Relaxed structures from a DFT study of C2H4 adsorbed on hydroxylated anatase TiO2(001), with 4.7 terminal OH per nm²

They can include metastable forms and reference structures, such as a clean host or a free molecule. Learned potentials proposed many of the starting structures, and made any amorphous part.

A slab (C2H16O78Ti36), relaxed in r2SCAN+rVV10 with the first 63 atoms held:
132
Lattice="11.3252 0 0 0 11.3252 0 0 0 33" pbc="T T F"
H 8.209 0.358 5
H 1.219 0.565 5.51
H 5.074 3.08 5.616
O 7.602 0.597 5.709
H 11.316 2.146 5.725
O 0.296 0.587 5.818
O 3.492 0.589 5.821
H 3.692 1.567 5.768
H 7.426 2.144 5.76
O 11.254 3.138 5.788
O 4.137 3.077 5.883
O 7.269 3.125 5.881
O 0.017 5.879 6.621
O 3.733 5.895 6.627
O 7.56 5.909 6.598
O 11.28 9.149 6.622
O 3.805 9.166 6.598
O 7.571 9.197 6.658
Ti 11.31 4.165 7.205
Ti 3.755 10.856 7.22
Ti 7.536 10.867 7.233
Ti 3.772 4.221 7.28
Ti 7.527 4.213 7.252
Ti 11.322 10.812 7.269
Ti -0.001 7.499 7.414
Ti 3.772 7.538 7.405
Ti 7.549 7.511 7.417
O 9.453 11.131 7.65
O 5.666 11.151 7.643
O 1.909 3.917 7.657
O 9.411 4.004 7.693
O 5.644 4.198 7.778
O 5.663 7.532 7.775
O 9.434 7.519 7.785
O 1.884 7.566 7.78
O 1.871 10.9 7.752
O 3.765 3.738 9.233
O 7.541 3.722 9.218
O 11.323 3.737 9.187
O 7.551 11.246 9.197
O 11.315 11.25 9.237
O 3.781 11.277 9.204
O 3.774 7.502 9.328
O 7.546 7.479 9.333
O 11.324 7.494 9.337
Ti 1.874 3.714 9.639
Ti 9.431 3.734 9.633
Ti 5.655 11.305 9.639
Ti 9.438 11.298 9.65
Ti 5.659 3.75 9.663
Ti 1.887 7.501 9.727
Ti 5.658 7.518 9.728
Ti 9.437 7.51 9.728
Ti 1.89 11.271 9.658
O 1.877 1.839 10.058
O 5.665 1.846 10.059
O 9.434 1.844 10.06
O 1.883 5.615 10.093
O 5.657 5.631 10.125
O 9.435 5.617 10.103
O 1.894 9.389 10.119
O 5.66 9.404 10.093
O 9.427 9.398 10.096
O 5.646 11.286 11.604
O 9.439 11.295 11.636
O 1.872 3.721 11.672
O 5.668 3.722 11.694
O 9.431 3.724 11.68
O 1.885 7.512 11.671
O 5.659 7.516 11.699
O 9.431 7.508 11.687
O 1.886 11.294 11.656
Ti 1.884 9.413 12.04
Ti 5.655 9.409 12.03
Ti 9.431 9.414 12.029
Ti 5.654 1.828 12.079
Ti 1.886 1.86 12.106
Ti 9.433 1.863 12.097
Ti 1.88 5.612 12.097
Ti 5.667 5.588 12.126
Ti 9.435 5.601 12.127
O 3.769 9.412 12.437
O 7.543 9.409 12.422
O 11.321 9.388 12.428
O 3.765 1.846 12.534
O 7.552 1.814 12.507
O 11.317 1.814 12.549
O 3.777 5.614 12.53
O 11.323 5.597 12.542
O 7.542 5.617 12.577
O 5.67 1.416 13.971
O 1.895 6.038 13.991
O 1.879 9.426 13.994
O 9.432 9.42 13.974
O 5.66 9.469 13.98
O 1.886 1.695 14.09
O 9.411 1.685 14.09
O 5.632 5.788 14.115
O 9.454 5.871 14.069
Ti 7.543 9.395 14.345
Ti 11.317 9.405 14.345
Ti 3.771 9.43 14.357
Ti 0.006 1.428 14.517
Ti 3.791 1.413 14.513
Ti 7.541 1.373 14.471
Ti 0.011 6.094 14.513
Ti 3.77 6.099 14.482
Ti 7.558 6.05 14.558
O 3.807 7.778 15.12
O 7.528 7.768 15.129
O 7.595 11.042 15.147
O 11.293 11.086 15.116
O 11.304 7.796 15.152
O 3.735 11.057 15.166
O 4.095 2.497 15.889
O 7.176 2.488 15.895
O 0.245 5.027 15.904
O 3.417 4.968 15.898
O 11.288 2.493 16.009
H 3.865 3.47 15.961
H 0.104 4.039 16.002
H 7.53 4.043 16.027
O 7.615 5.033 15.989
H 6.228 2.497 16.129
H 2.481 4.969 16.167
H 10.742 2.191 16.764
H 8.843 0.41 17.299
C 9.54 0.794 18.037
H 8.65 2.699 18.183
H 10.32 0.118 18.37
C 9.435 2.03 18.517
H 10.123 2.409 19.264

A slab (C2H16O78Ti36), relaxed in r2SCAN+rVV10 with the first 63 atoms held:
132
Lattice="11.3252 0 0 0 11.3252 0 0 0 33" pbc="T T F"
H 8.209 0.358 5
H 1.219 0.565 5.51
H 5.074 3.08 5.616
O 7.602 0.597 5.709
H 11.316 2.146 5.725
O 0.296 0.587 5.818
O 3.492 0.589 5.821
H 3.692 1.567 5.768
H 7.426 2.144 5.76
O 11.254 3.138 5.788
O 4.137 3.077 5.883
O 7.269 3.125 5.881
O 0.017 5.879 6.621
O 3.733 5.895 6.627
O 7.56 5.909 6.598
O 11.28 9.149 6.622
O 3.805 9.166 6.598
O 7.571 9.197 6.658
Ti 11.31 4.165 7.205
Ti 3.755 10.856 7.22
Ti 7.536 10.867 7.233
Ti 3.772 4.221 7.28
Ti 7.527 4.213 7.252
Ti 11.322 10.812 7.269
Ti -0.001 7.499 7.414
Ti 3.772 7.538 7.405
Ti 7.549 7.511 7.417
O 9.453 11.131 7.65
O 5.666 11.151 7.643
O 1.909 3.917 7.657
O 9.411 4.004 7.693
O 5.644 4.198 7.778
O 5.663 7.532 7.775
O 9.434 7.519 7.785
O 1.884 7.566 7.78
O 1.871 10.9 7.752
O 3.765 3.738 9.233
O 7.541 3.722 9.218
O 11.323 3.737 9.187
O 7.551 11.246 9.197
O 11.315 11.25 9.237
O 3.781 11.277 9.204
O 3.774 7.502 9.328
O 7.546 7.479 9.333
O 11.324 7.494 9.337
Ti 1.874 3.714 9.639
Ti 9.431 3.734 9.633
Ti 5.655 11.305 9.639
Ti 9.438 11.298 9.65
Ti 5.659 3.75 9.663
Ti 1.887 7.501 9.727
Ti 5.658 7.518 9.728
Ti 9.437 7.51 9.728
Ti 1.89 11.271 9.658
O 1.877 1.839 10.058
O 5.665 1.846 10.059
O 9.434 1.844 10.06
O 1.883 5.615 10.093
O 5.657 5.631 10.125
O 9.435 5.617 10.103
O 1.894 9.389 10.119
O 5.66 9.404 10.093
O 9.427 9.398 10.096
O 5.644 11.286 11.603
O 9.438 11.296 11.636
O 1.87 3.722 11.672
O 5.667 3.722 11.694
O 9.431 3.724 11.68
O 1.884 7.512 11.671
O 5.659 7.517 11.699
O 9.43 7.508 11.687
O 1.885 11.295 11.656
Ti 1.883 9.413 12.04
Ti 5.655 9.409 12.031
Ti 9.43 9.414 12.029
Ti 5.652 1.828 12.078
Ti 1.884 1.861 12.105
Ti 9.432 1.864 12.097
Ti 1.879 5.612 12.097
Ti 5.667 5.588 12.126
Ti 9.435 5.601 12.128
O 3.769 9.411 12.437
O 7.543 9.411 12.424
O 11.32 9.389 12.428
O 3.763 1.848 12.533
O 7.55 1.814 12.507
O 11.315 1.812 12.549
O 3.776 5.614 12.53
O 11.323 5.597 12.542
O 7.542 5.617 12.578
O 5.667 1.406 13.967
O 1.895 6.043 13.99
O 1.878 9.428 13.994
O 9.431 9.422 13.974
O 5.659 9.473 13.981
O 1.884 1.699 14.091
O 9.409 1.69 14.092
O 5.632 5.79 14.115
O 9.453 5.874 14.069
Ti 7.543 9.4 14.347
Ti 11.316 9.409 14.346
Ti 3.77 9.432 14.357
Ti 0.004 1.432 14.518
Ti 3.789 1.414 14.511
Ti 7.538 1.375 14.469
Ti 0.011 6.099 14.513
Ti 3.77 6.101 14.482
Ti 7.558 6.054 14.558
O 3.807 7.78 15.12
O 7.528 7.772 15.129
O 11.291 11.09 15.116
O 11.303 7.8 15.152
O 7.596 11.046 15.151
O 3.732 11.06 15.166
O 4.104 2.503 15.882
O 7.156 2.499 15.881
O 0.25 5.035 15.906
O 3.415 4.97 15.898
O 11.289 2.503 16.004
H 3.866 3.474 15.956
H 0.117 4.045 15.992
H 7.514 4.046 16.014
O 7.614 5.036 15.989
H 6.205 2.508 16.106
H 2.479 4.974 16.167
H 10.706 2.256 16.752
H 8.68 0.729 17.464
H 8.65 3.112 18.08
C 9.402 1.143 18.16
C 9.383 2.43 18.495
H 10.131 0.458 18.578
H 10.095 2.843 19.201

A slab (C2H16O78Ti36), relaxed in r2SCAN+rVV10 with the first 63 atoms held:
132
Lattice="11.3252 0 0 0 11.3252 0 0 0 33" pbc="T T F"
H 8.209 0.358 5
H 1.219 0.565 5.51
H 5.074 3.08 5.616
O 7.602 0.597 5.709
H 11.316 2.146 5.725
O 0.296 0.587 5.818
O 3.492 0.589 5.821
H 3.692 1.567 5.768
H 7.426 2.144 5.76
O 11.254 3.138 5.788
O 4.137 3.077 5.883
O 7.269 3.125 5.881
O 0.017 5.879 6.621
O 3.733 5.895 6.627
O 7.56 5.909 6.598
O 11.28 9.149 6.622
O 3.805 9.166 6.598
O 7.571 9.197 6.658
Ti 11.31 4.165 7.205
Ti 3.755 10.856 7.22
Ti 7.536 10.867 7.233
Ti 3.772 4.221 7.28
Ti 7.527 4.213 7.252
Ti 11.322 10.812 7.269
Ti -0.001 7.499 7.414
Ti 3.772 7.538 7.405
Ti 7.549 7.511 7.417
O 9.453 11.131 7.65
O 5.666 11.151 7.643
O 1.909 3.917 7.657
O 9.411 4.004 7.693
O 5.644 4.198 7.778
O 5.663 7.532 7.775
O 9.434 7.519 7.785
O 1.884 7.566 7.78
O 1.871 10.9 7.752
O 3.765 3.738 9.233
O 7.541 3.722 9.218
O 11.323 3.737 9.187
O 7.551 11.246 9.197
O 11.315 11.25 9.237
O 3.781 11.277 9.204
O 3.774 7.502 9.328
O 7.546 7.479 9.333
O 11.324 7.494 9.337
Ti 1.874 3.714 9.639
Ti 9.431 3.734 9.633
Ti 5.655 11.305 9.639
Ti 9.438 11.298 9.65
Ti 5.659 3.75 9.663
Ti 1.887 7.501 9.727
Ti 5.658 7.518 9.728
Ti 9.437 7.51 9.728
Ti 1.89 11.271 9.658
O 1.877 1.839 10.058
O 5.665 1.846 10.059
O 9.434 1.844 10.06
O 1.883 5.615 10.093
O 5.657 5.631 10.125
O 9.435 5.617 10.103
O 1.894 9.389 10.119
O 5.66 9.404 10.093
O 9.427 9.398 10.096
O 5.646 11.286 11.604
O 9.439 11.295 11.636
O 1.872 3.721 11.672
O 5.667 3.722 11.694
O 9.431 3.724 11.68
O 1.885 7.512 11.671
O 5.658 7.516 11.699
O 9.431 7.508 11.687
O 1.885 11.294 11.656
Ti 1.884 9.413 12.04
Ti 5.655 9.409 12.03
Ti 9.43 9.413 12.029
Ti 5.653 1.829 12.079
Ti 1.886 1.86 12.106
Ti 9.433 1.863 12.097
Ti 1.879 5.612 12.097
Ti 5.667 5.588 12.126
Ti 9.435 5.6 12.127
O 3.769 9.412 12.436
O 7.543 9.409 12.421
O 11.321 9.388 12.428
O 3.765 1.846 12.534
O 7.551 1.814 12.508
O 11.316 1.814 12.549
O 3.776 5.615 12.53
O 11.323 5.596 12.542
O 7.542 5.617 12.577
O 5.67 1.417 13.972
O 1.894 6.038 13.991
O 1.878 9.425 13.994
O 9.432 9.42 13.974
O 5.659 9.469 13.98
O 1.885 1.695 14.09
O 9.411 1.685 14.09
O 5.632 5.787 14.115
O 9.453 5.87 14.069
Ti 7.543 9.394 14.344
Ti 11.317 9.404 14.345
Ti 3.771 9.43 14.357
Ti 0.006 1.428 14.517
Ti 3.79 1.413 14.513
Ti 7.541 1.374 14.471
Ti 0.01 6.092 14.513
Ti 3.77 6.099 14.482
Ti 7.557 6.05 14.558
O 3.806 7.777 15.12
O 7.528 7.768 15.129
O 7.593 11.041 15.147
O 11.293 11.085 15.115
O 11.304 7.795 15.152
O 3.734 11.057 15.165
O 4.094 2.496 15.889
O 7.176 2.488 15.895
O 0.244 5.024 15.903
O 3.416 4.967 15.898
O 11.286 2.488 16.012
H 3.864 3.469 15.961
H 0.101 4.037 16.005
H 7.531 4.043 16.028
O 7.614 5.034 15.989
H 6.228 2.497 16.13
H 2.48 4.968 16.166
H 10.745 2.173 16.766
H 8.881 0.319 17.268
C 9.564 0.712 18.013
H 8.629 2.593 18.17
H 10.359 0.053 18.344
C 9.428 1.941 18.503
H 10.103 2.33 19.257

A slab (C2H16O78Ti36), relaxed in r2SCAN+rVV10 with the first 63 atoms held:
132
Lattice="11.3252 0 0 0 11.3252 0 0 0 33" pbc="T T F"
H 8.209 0.358 5
H 1.219 0.565 5.51
H 5.074 3.08 5.616
O 7.602 0.597 5.709
H 11.316 2.146 5.725
O 0.296 0.587 5.818
O 3.492 0.589 5.821
H 3.692 1.567 5.768
H 7.426 2.144 5.76
O 11.254 3.138 5.788
O 4.137 3.077 5.883
O 7.269 3.125 5.881
O 0.017 5.879 6.621
O 3.733 5.895 6.627
O 7.56 5.909 6.598
O 11.28 9.149 6.622
O 3.805 9.166 6.598
O 7.571 9.197 6.658
Ti 11.31 4.165 7.205
Ti 3.755 10.856 7.22
Ti 7.536 10.867 7.233
Ti 3.772 4.221 7.28
Ti 7.527 4.213 7.252
Ti 11.322 10.812 7.269
Ti -0.001 7.499 7.414
Ti 3.772 7.538 7.405
Ti 7.549 7.511 7.417
O 9.453 11.131 7.65
O 5.666 11.151 7.643
O 1.909 3.917 7.657
O 9.411 4.004 7.693
O 5.644 4.198 7.778
O 5.663 7.532 7.775
O 9.434 7.519 7.785
O 1.884 7.566 7.78
O 1.871 10.9 7.752
O 3.765 3.738 9.233
O 7.541 3.722 9.218
O 11.323 3.737 9.187
O 7.551 11.246 9.197
O 11.315 11.25 9.237
O 3.781 11.277 9.204
O 3.774 7.502 9.328
O 7.546 7.479 9.333
O 11.324 7.494 9.337
Ti 1.874 3.714 9.639
Ti 9.431 3.734 9.633
Ti 5.655 11.305 9.639
Ti 9.438 11.298 9.65
Ti 5.659 3.75 9.663
Ti 1.887 7.501 9.727
Ti 5.658 7.518 9.728
Ti 9.437 7.51 9.728
Ti 1.89 11.271 9.658
O 1.877 1.839 10.058
O 5.665 1.846 10.059
O 9.434 1.844 10.06
O 1.883 5.615 10.093
O 5.657 5.631 10.125
O 9.435 5.617 10.103
O 1.894 9.389 10.119
O 5.66 9.404 10.093
O 9.427 9.398 10.096
O 5.644 11.286 11.603
O 9.439 11.295 11.636
O 1.87 3.722 11.672
O 5.666 3.722 11.694
O 9.43 3.724 11.68
O 1.884 7.512 11.671
O 5.658 7.517 11.699
O 9.429 7.508 11.687
O 1.884 11.294 11.655
Ti 1.883 9.413 12.04
Ti 5.655 9.409 12.031
Ti 9.429 9.414 12.029
Ti 5.652 1.828 12.078
Ti 1.884 1.86 12.106
Ti 9.431 1.864 12.097
Ti 1.878 5.612 12.097
Ti 5.667 5.588 12.126
Ti 9.432 5.601 12.127
O 3.768 9.412 12.437
O 7.542 9.412 12.423
O 11.32 9.388 12.428
O 3.764 1.848 12.533
O 7.55 1.816 12.507
O 3.775 5.615 12.531
O 11.321 5.597 12.542
O 11.315 1.815 12.55
O 7.54 5.617 12.577
O 5.667 1.407 13.968
O 1.893 6.039 13.991
O 1.877 9.428 13.994
O 9.431 9.426 13.974
O 5.659 9.473 13.981
O 1.885 1.691 14.088
O 9.409 1.685 14.089
O 5.631 5.789 14.116
O 9.452 5.873 14.069
Ti 7.542 9.401 14.346
Ti 11.316 9.406 14.345
Ti 3.77 9.431 14.357
Ti 0.003 1.429 14.519
Ti 3.789 1.411 14.511
Ti 7.538 1.377 14.471
Ti 0.009 6.094 14.512
Ti 3.769 6.1 14.482
Ti 7.556 6.055 14.56
O 3.805 7.779 15.12
O 7.527 7.774 15.129
O 11.294 11.089 15.121
O 11.303 7.797 15.15
O 7.595 11.045 15.153
O 3.732 11.057 15.169
O 4.098 2.5 15.883
O 7.165 2.503 15.879
O 0.239 5.025 15.902
O 3.414 4.968 15.898
O 11.29 2.489 16.015
H 3.863 3.473 15.955
H 0.09 4.041 16.014
H 7.536 4.056 16.039
O 7.614 5.046 15.994
H 6.214 2.519 16.106
H 2.477 4.968 16.163
H 10.852 2.121 16.809
H 8.933 0.393 17.309
C 9.315 1.061 18.073
H 11.17 0.082 18.295
H 8.661 1.869 18.38
C 10.521 0.893 18.607
H 10.9 1.554 19.377

A slab (H12O78Ti36), relaxed in r2SCAN+rVV10 with the first 63 atoms held:
126
Lattice="11.3252 0 0 0 11.3252 0 0 0 29" pbc="T T F"
H 8.209 0.358 5
H 1.219 0.565 5.51
H 5.074 3.08 5.616
O 7.602 0.597 5.709
H 11.316 2.146 5.725
O 0.296 0.587 5.818
O 3.492 0.589 5.821
H 3.692 1.567 5.768
H 7.426 2.144 5.76
O 11.254 3.138 5.788
O 4.137 3.077 5.883
O 7.269 3.125 5.881
O 0.017 5.879 6.621
O 3.733 5.895 6.627
O 7.56 5.909 6.598
O 11.28 9.149 6.622
O 3.805 9.166 6.598
O 7.571 9.197 6.658
Ti 11.31 4.165 7.205
Ti 3.755 10.856 7.22
Ti 7.536 10.867 7.233
Ti 3.772 4.221 7.28
Ti 7.527 4.213 7.252
Ti 11.322 10.812 7.269
Ti -0.001 7.499 7.414
Ti 3.772 7.538 7.405
Ti 7.549 7.511 7.417
O 9.453 11.131 7.65
O 5.666 11.151 7.643
O 1.909 3.917 7.657
O 9.411 4.004 7.693
O 5.644 4.198 7.778
O 5.663 7.532 7.775
O 9.434 7.519 7.785
O 1.884 7.566 7.78
O 1.871 10.9 7.752
O 3.765 3.738 9.233
O 7.541 3.722 9.218
O 11.323 3.737 9.187
O 7.551 11.246 9.197
O 11.315 11.25 9.237
O 3.781 11.277 9.204
O 3.774 7.502 9.328
O 7.546 7.479 9.333
O 11.324 7.494 9.337
Ti 1.874 3.714 9.639
Ti 9.431 3.734 9.633
Ti 5.655 11.305 9.639
Ti 9.438 11.298 9.65
Ti 5.659 3.75 9.663
Ti 1.887 7.501 9.727
Ti 5.658 7.518 9.728
Ti 9.437 7.51 9.728
Ti 1.89 11.271 9.658
O 1.877 1.839 10.058
O 5.665 1.846 10.059
O 9.434 1.844 10.06
O 1.883 5.615 10.093
O 5.657 5.631 10.125
O 9.435 5.617 10.103
O 1.894 9.389 10.119
O 5.66 9.404 10.093
O 9.427 9.398 10.096
O 5.646 11.287 11.607
O 9.44 11.295 11.637
O 1.871 3.721 11.672
O 5.668 3.721 11.694
O 9.433 3.723 11.68
O 1.887 7.511 11.67
O 5.659 7.517 11.699
O 9.43 7.508 11.687
O 1.885 11.294 11.656
Ti 1.886 9.413 12.039
Ti 5.656 9.409 12.03
Ti 9.43 9.414 12.028
Ti 5.654 1.829 12.083
Ti 1.887 1.861 12.106
Ti 9.431 1.864 12.096
Ti 1.882 5.612 12.096
Ti 5.668 5.589 12.126
Ti 9.434 5.601 12.127
O 3.77 9.409 12.436
O 7.544 9.407 12.421
O 11.321 9.38 12.426
O 3.762 1.841 12.536
O 7.554 1.809 12.508
O 11.316 1.805 12.549
O 3.777 5.612 12.53
O 11.324 5.596 12.541
O 7.543 5.616 12.575
O 5.67 1.444 13.98
O 1.896 6.041 13.989
O 1.879 9.43 13.993
O 9.433 9.427 13.973
O 5.66 9.476 13.98
O 1.88 1.717 14.095
O 9.415 1.705 14.094
O 5.632 5.795 14.112
O 9.454 5.871 14.068
Ti 7.544 9.402 14.345
Ti 11.318 9.402 14.34
Ti 3.772 9.435 14.356
Ti 0.005 1.433 14.516
Ti 3.789 1.423 14.519
Ti 7.543 1.384 14.477
Ti 0.012 6.091 14.509
Ti 3.771 6.103 14.482
Ti 7.557 6.056 14.557
O 3.806 7.783 15.118
O 7.529 7.775 15.126
O 11.305 7.794 15.145
O 7.593 11.051 15.139
O 11.297 11.094 15.099
O 3.733 11.065 15.161
O 4.073 2.496 15.904
O 7.204 2.499 15.904
O 0.249 5.022 15.898
O 3.422 4.976 15.9
O 11.292 2.481 16.045
H 3.862 3.473 15.973
H 0.108 4.039 16.015
H 7.545 4.055 16.043
O 7.612 5.046 15.989
H 6.267 2.496 16.173
H 2.489 4.981 16.176
H 10.775 2.192 16.805
